Relaxed structures: Fm-3m Pt(100) on Fd-3m NdPt2(111)

10 cells of Pt(100) on 3 of NdPt2(111), with [01-1] along [10-1]; the film is strained by +2.2% and −1.7% in the plane and −0.4% along its normal. The learned potential PET-MAD placed the film on the substrate, for up to three pairs of terminations. DFT then relaxed up to 6 Å on each side of the interface, with the rest of the substrate held and the rest of the film rigid, and the same atoms of each slab alone.

The interface (Nd18Pt96), relaxed in r2SCAN+rVV10:
114
Lattice="5.473 0 0 -2.7365 14.2192 0 0 0 38.4" pbc="T T F"
Pt 2.736 0.031 7.544
Pt 1.391 2.363 7.54
Pt 4.086 2.362 7.54
Pt 0 4.771 7.544
Pt -1.345 7.103 7.54
Pt 1.349 7.101 7.54
Pt 2.736 9.511 7.544
Pt -1.387 11.841 7.54
Pt 1.391 11.842 7.54
Nd 5.471 0.003 8.632
Nd 2.734 4.742 8.632
Nd -0.002 9.482 8.632
Pt -0.001 3.158 9.743
Pt 2.735 7.897 9.743
Pt -0.001 12.637 9.743
Nd 2.733 1.581 10.23
Nd -0.003 6.321 10.23
Nd 2.733 11.06 10.23
Pt 0 1.58 11.957
Pt 1.368 3.95 11.957
Pt 4.105 3.95 11.957
Pt 2.736 6.32 11.957
Pt -1.368 8.69 11.957
Pt 1.368 8.69 11.957
Pt 0 11.059 11.957
Pt -1.368 13.429 11.957
Pt 1.368 13.429 11.957
Nd 2.736 1.58 13.633
Nd 0 6.32 13.633
Nd 2.736 11.059 13.633
Pt 2.737 14.214 14.148
Pt 2.737 4.772 14.165
Pt 0.001 9.462 14.165
Nd 0 3.163 14.751
Nd 2.736 7.918 14.752
Nd 0 12.644 14.839
Pt 1.383 0.797 16.342
Pt 4.091 0.795 16.343
Pt 2.739 3.137 16.312
Pt 1.351 5.544 16.394
Pt 4.123 5.544 16.392
Pt 0.001 7.88 16.391
Pt -1.379 10.286 16.368
Pt 1.378 10.287 16.368
Pt 2.738 12.627 16.371
Nd 2.738 7.858 18.142
Nd 0.003 3.258 18.198
Nd 0.002 12.597 18.458
Pt 2.737 1.556 18.618
Pt 2.736 11.06 18.631
Pt -0.001 6.312 18.842
Nd 0.002 0.192 18.932
Nd 2.739 4.601 18.924
Nd -0.001 9.425 18.995
Pt 1.362 2.312 20.825
Pt 4.115 2.312 20.824
Pt -1.398 7.806 20.864
Pt 1.412 7.804 20.856
Pt 1.391 10.947 20.932
Pt -1.386 10.953 20.93
Pt 1.316 5.103 21.147
Pt 4.17 5.101 21.144
Pt -1.311 13.645 21.128
Pt 1.317 13.643 21.129
Pt 2.741 9.324 22.841
Pt 0.004 9.359 22.846
Pt 0.003 0.872 22.997
Pt 2.741 0.905 23.002
Pt 0.003 3.597 22.996
Pt 2.74 3.664 22.997
Pt 2.74 6.546 23.053
Pt 0.004 6.608 23.068
Pt 0.004 12.132 23.059
Pt 2.74 12.197 23.06
Pt -1.368 10.74 24.942
Pt 1.378 10.74 24.942
Pt 1.373 2.254 24.964
Pt 4.107 2.253 24.965
Pt 1.366 5.096 24.968
Pt 4.114 5.095 24.968
Pt -1.37 7.978 24.952
Pt 1.376 7.978 24.953
Pt -1.361 13.628 24.97
Pt 1.366 13.627 24.969
Pt 0.004 0.831 26.899
Pt 2.74 0.831 26.899
Pt 0.004 3.675 26.899
Pt 2.74 3.675 26.899
Pt 0.004 6.519 26.899
Pt 2.74 6.519 26.899
Pt 0.004 9.362 26.899
Pt 2.74 9.362 26.899
Pt 0.004 12.206 26.899
Pt 2.74 12.206 26.899
Pt 1.373 2.253 28.85
Pt 4.109 2.253 28.85
Pt 1.373 5.097 28.85
Pt 4.109 5.097 28.85
Pt -1.364 7.941 28.85
Pt 1.373 7.941 28.85
Pt -1.364 10.785 28.85
Pt 1.373 10.785 28.85
Pt -1.364 13.628 28.85
Pt 1.373 13.628 28.85
Pt 0.006 0.833 30.753
Pt 2.743 0.833 30.753
Pt 0.006 3.677 30.753
Pt 2.743 3.677 30.753
Pt 0.006 6.521 30.753
Pt 2.743 6.521 30.753
Pt 0.006 9.365 30.753
Pt 2.743 9.365 30.753
Pt 0.006 12.209 30.753
Pt 2.743 12.209 30.753

The strained slab of Fm-3m Pt(100) alone (Pt60), relaxed in r2SCAN+rVV10:
60
Lattice="5.473 0 0 -2.7365 14.2192 0 0 0 23.04" pbc="T T F"
Pt 1.373 2.249 6.7
Pt 4.11 2.248 6.7
Pt 1.373 5.091 6.701
Pt 4.11 5.091 6.702
Pt -1.363 7.934 6.702
Pt 1.373 7.933 6.702
Pt -1.363 10.777 6.701
Pt 1.374 10.777 6.701
Pt -1.363 13.621 6.7
Pt 1.374 13.621 6.7
Pt 0.005 0.825 8.602
Pt 2.742 0.825 8.602
Pt 0.005 3.668 8.605
Pt 2.742 3.668 8.605
Pt 0.005 6.512 8.605
Pt 2.742 6.512 8.605
Pt 0.005 9.356 8.605
Pt 2.742 9.356 8.605
Pt 0.005 12.2 8.603
Pt 2.742 12.2 8.603
Pt 1.373 2.245 10.543
Pt 4.109 2.245 10.543
Pt 1.373 5.089 10.544
Pt 4.109 5.089 10.544
Pt -1.364 7.934 10.544
Pt 1.373 7.934 10.544
Pt -1.364 10.778 10.543
Pt 1.373 10.778 10.543
Pt -1.364 13.621 10.543
Pt 1.373 13.621 10.543
Pt 0.004 0.823 12.493
Pt 2.741 0.823 12.493
Pt 0.004 3.667 12.493
Pt 2.741 3.667 12.493
Pt 0.004 6.511 12.493
Pt 2.741 6.511 12.493
Pt 0.004 9.355 12.493
Pt 2.741 9.355 12.493
Pt 0.004 12.198 12.493
Pt 2.741 12.198 12.493
Pt 1.373 2.245 14.444
Pt 4.11 2.245 14.444
Pt 1.373 5.089 14.444
Pt 4.11 5.089 14.444
Pt -1.363 7.933 14.444
Pt 1.373 7.933 14.444
Pt -1.363 10.777 14.444
Pt 1.373 10.777 14.444
Pt -1.363 13.621 14.444
Pt 1.373 13.621 14.444
Pt 0.006 0.826 16.347
Pt 2.743 0.826 16.347
Pt 0.006 3.669 16.347
Pt 2.743 3.669 16.347
Pt 0.006 6.513 16.347
Pt 2.743 6.513 16.347
Pt 0.006 9.357 16.347
Pt 2.743 9.357 16.347
Pt 0.006 12.201 16.347
Pt 2.743 12.201 16.347

The interface (Nd18Pt96), relaxed in r2SCAN+rVV10:
114
Lattice="5.473 0 0 -2.7365 14.2192 0 0 0 38.4" pbc="T T F"
Pt 0.013 3.182 6.95
Pt 2.749 7.921 6.95
Pt 0.013 12.661 6.95
Nd 2.734 1.586 7.23
Nd -0.002 6.325 7.23
Nd 2.734 11.065 7.23
Pt -0.008 1.581 9.172
Pt 1.375 3.941 9.181
Pt 4.109 3.956 9.177
Pt 2.729 6.321 9.172
Pt -1.361 8.681 9.181
Pt 1.373 8.696 9.177
Pt -0.008 11.06 9.172
Pt -1.364 13.436 9.177
Pt 1.375 13.421 9.181
Nd 2.735 1.58 10.781
Nd -0.001 6.319 10.781
Nd 2.735 11.059 10.781
Pt 2.736 4.738 11.416
Pt -0.001 9.477 11.416
Pt 2.736 14.217 11.416
Nd -0.004 3.16 11.973
Nd 2.733 7.899 11.973
Nd -0.004 12.639 11.973
Pt 1.368 0.79 13.662
Pt 4.105 0.79 13.662
Pt 2.736 3.16 13.662
Pt 1.368 5.53 13.662
Pt 4.105 5.53 13.662
Pt 0 7.9 13.662
Pt -1.368 10.269 13.662
Pt 1.368 10.269 13.662
Pt 2.736 12.639 13.662
Nd 2.731 7.824 15.287
Nd -0.006 12.792 15.287
Nd -0.004 3.168 15.388
Pt 2.734 11.101 15.807
Pt 2.732 1.65 15.924
Pt -0.004 6.129 15.92
Nd -0.008 9.581 16.328
Nd -0.008 0.121 16.86
Nd 2.73 4.73 16.894
Pt -1.361 7.288 17.933
Pt 1.338 7.293 17.934
Pt -1.335 11.906 17.924
Pt 1.309 11.903 17.917
Pt 2.725 9.545 17.962
Pt 2.728 0.09 18.106
Pt 1.357 2.489 18.221
Pt 4.093 2.489 18.225
Pt -0.009 4.902 18.462
Nd -0.02 9.577 19.69
Pt 2.716 12.352 20.103
Pt -0.022 12.79 20.284
Nd 2.713 6.271 20.358
Pt 2.713 1.403 20.486
Pt 1.318 3.705 20.746
Pt 4.098 3.708 20.748
Nd -0.024 0.762 20.888
Pt -0.024 6.065 21.054
Pt -1.392 8.362 21.923
Pt 1.343 8.361 21.922
Pt -1.381 11.107 21.927
Pt 1.335 11.108 21.927
Pt 2.72 1.367 23.123
Pt 2.703 4.001 23.098
Pt -0.032 3.989 23.18
Pt 2.712 12.931 23.449
Pt -0.024 12.954 23.367
Pt 2.713 6.665 23.536
Pt -0.018 1.367 23.555
Pt -0.024 6.748 23.608
Pt -0.024 9.82 23.829
Pt 2.712 9.78 23.786
Pt 1.378 2.727 25.39
Pt 4.053 2.725 25.391
Pt 1.347 5.4 25.443
Pt 4.078 5.399 25.443
Pt -1.365 14.162 25.44
Pt 1.321 14.162 25.439
Pt -1.397 8.284 25.542
Pt 1.348 8.283 25.544
Pt -1.394 11.355 25.516
Pt 1.349 11.356 25.516
Pt -0.023 1.267 27.429
Pt 2.714 1.267 27.429
Pt -0.023 4.111 27.429
Pt 2.714 4.111 27.429
Pt -0.023 6.955 27.429
Pt 2.714 6.955 27.429
Pt -0.023 9.798 27.429
Pt 2.714 9.798 27.429
Pt -0.023 12.642 27.429
Pt 2.714 12.642 27.429
Pt 1.346 2.689 29.38
Pt 4.083 2.689 29.38
Pt 1.346 5.533 29.38
Pt 4.083 5.533 29.38
Pt -1.39 8.377 29.38
Pt 1.346 8.377 29.38
Pt -1.39 11.22 29.38
Pt 1.346 11.22 29.38
Pt -1.39 14.064 29.38
Pt 1.346 14.064 29.38
Pt -0.021 1.269 31.283
Pt 2.716 1.269 31.283
Pt -0.021 4.113 31.283
Pt 2.716 4.113 31.283
Pt -0.021 6.957 31.283
Pt 2.716 6.957 31.283
Pt -0.021 9.801 31.283
Pt 2.716 9.801 31.283
Pt -0.021 12.645 31.283
Pt 2.716 12.645 31.283

The interface (Nd18Pt96), relaxed in r2SCAN+rVV10:
114
Lattice="5.473 0 0 -2.7365 14.2192 0 0 0 38.4" pbc="T T F"
Nd -0.001 0.01 6.92
Nd 2.735 4.749 6.92
Nd -0.001 9.489 6.92
Pt 2.743 0.013 8.445
Pt 1.388 2.369 8.448
Pt 4.107 2.363 8.44
Pt 0.006 4.753 8.445
Pt -1.348 7.109 8.448
Pt 1.37 7.103 8.44
Pt 2.743 9.493 8.445
Pt -1.366 11.843 8.44
Pt 1.388 11.849 8.448
Nd 0.001 0.004 10.21
Nd 2.738 4.744 10.21
Nd 0.001 9.483 10.21
Pt 0 3.16 10.729
Pt 2.736 7.899 10.729
Pt 0 12.639 10.729
Nd 2.734 1.583 11.295
Nd -0.002 6.323 11.295
Nd 2.734 11.062 11.295
Pt 0 1.58 12.994
Pt 1.368 3.95 12.994
Pt 4.105 3.95 12.994
Pt 2.736 6.32 12.994
Pt -1.368 8.69 12.994
Pt 1.368 8.69 12.994
Pt 0 11.059 12.994
Pt -1.368 13.429 12.994
Pt 1.368 13.429 12.994
Nd 2.735 11.071 14.635
Nd 2.735 1.604 14.692
Nd -0.001 6.291 14.68
Pt 0 0.043 15.192
Pt 2.736 4.721 15.241
Pt -0.001 9.461 15.166
Nd 2.739 7.883 15.824
Nd 0.002 12.665 15.85
Nd 0.001 3.157 15.922
Pt -1.367 10.277 17.318
Pt 1.369 10.278 17.316
Pt 2.739 12.64 17.325
Pt 1.368 0.782 17.416
Pt 4.106 0.78 17.418
Pt 1.369 5.551 17.442
Pt 4.108 5.55 17.44
Pt 0.003 7.919 17.364
Pt 2.739 3.151 17.501
Nd 2.738 7.975 19.255
Nd -0.001 3.353 19.396
Nd 0.001 12.478 19.378
Pt 2.738 11.074 19.455
Pt 2.738 1.372 19.629
Pt 0.002 6.495 19.619
Pt 1.385 5.23 21.579
Pt 4.086 5.23 21.576
Pt -1.351 10.873 21.626
Pt 1.349 10.867 21.623
Pt -1.382 13.873 21.554
Pt 1.379 13.872 21.557
Pt 1.378 2.426 21.71
Pt 4.092 2.427 21.713
Pt -1.342 8.057 21.679
Pt 1.339 8.056 21.676
Pt -0.001 12.375 23.526
Pt 2.734 12.403 23.517
Pt -0.002 0.982 23.645
Pt -0.001 3.833 23.611
Pt 2.736 3.881 23.609
Pt -0.001 6.633 23.647
Pt 2.735 6.659 23.626
Pt -0.001 9.537 23.622
Pt 2.735 9.49 23.619
Pt 2.735 0.952 23.662
Pt -1.373 10.96 25.536
Pt 1.37 10.96 25.537
Pt 1.37 2.409 25.572
Pt 4.101 2.409 25.571
Pt 1.37 5.249 25.579
Pt 4.101 5.249 25.579
Pt -1.367 8.103 25.576
Pt 1.364 8.103 25.576
Pt -1.373 13.758 25.561
Pt 1.37 13.757 25.561
Pt -0.001 0.984 27.503
Pt 2.736 0.984 27.503
Pt -0.001 3.828 27.503
Pt 2.736 3.828 27.503
Pt -0.001 6.672 27.503
Pt 2.736 6.672 27.503
Pt -0.001 9.516 27.503
Pt 2.736 9.516 27.503
Pt -0.001 12.36 27.503
Pt 2.736 12.36 27.503
Pt 1.368 2.406 29.454
Pt 4.105 2.406 29.454
Pt 1.368 5.25 29.454
Pt 4.105 5.25 29.454
Pt -1.368 8.094 29.454
Pt 1.368 8.094 29.454
Pt -1.368 10.938 29.454
Pt 1.368 10.938 29.454
Pt -1.368 13.782 29.454
Pt 1.368 13.782 29.454
Pt 0.001 0.987 31.358
Pt 2.738 0.987 31.358
Pt 0.001 3.83 31.358
Pt 2.738 3.83 31.358
Pt 0.001 6.674 31.358
Pt 2.738 6.674 31.358
Pt 0.001 9.518 31.358
Pt 2.738 9.518 31.358
Pt 0.001 12.362 31.358
Pt 2.738 12.362 31.358
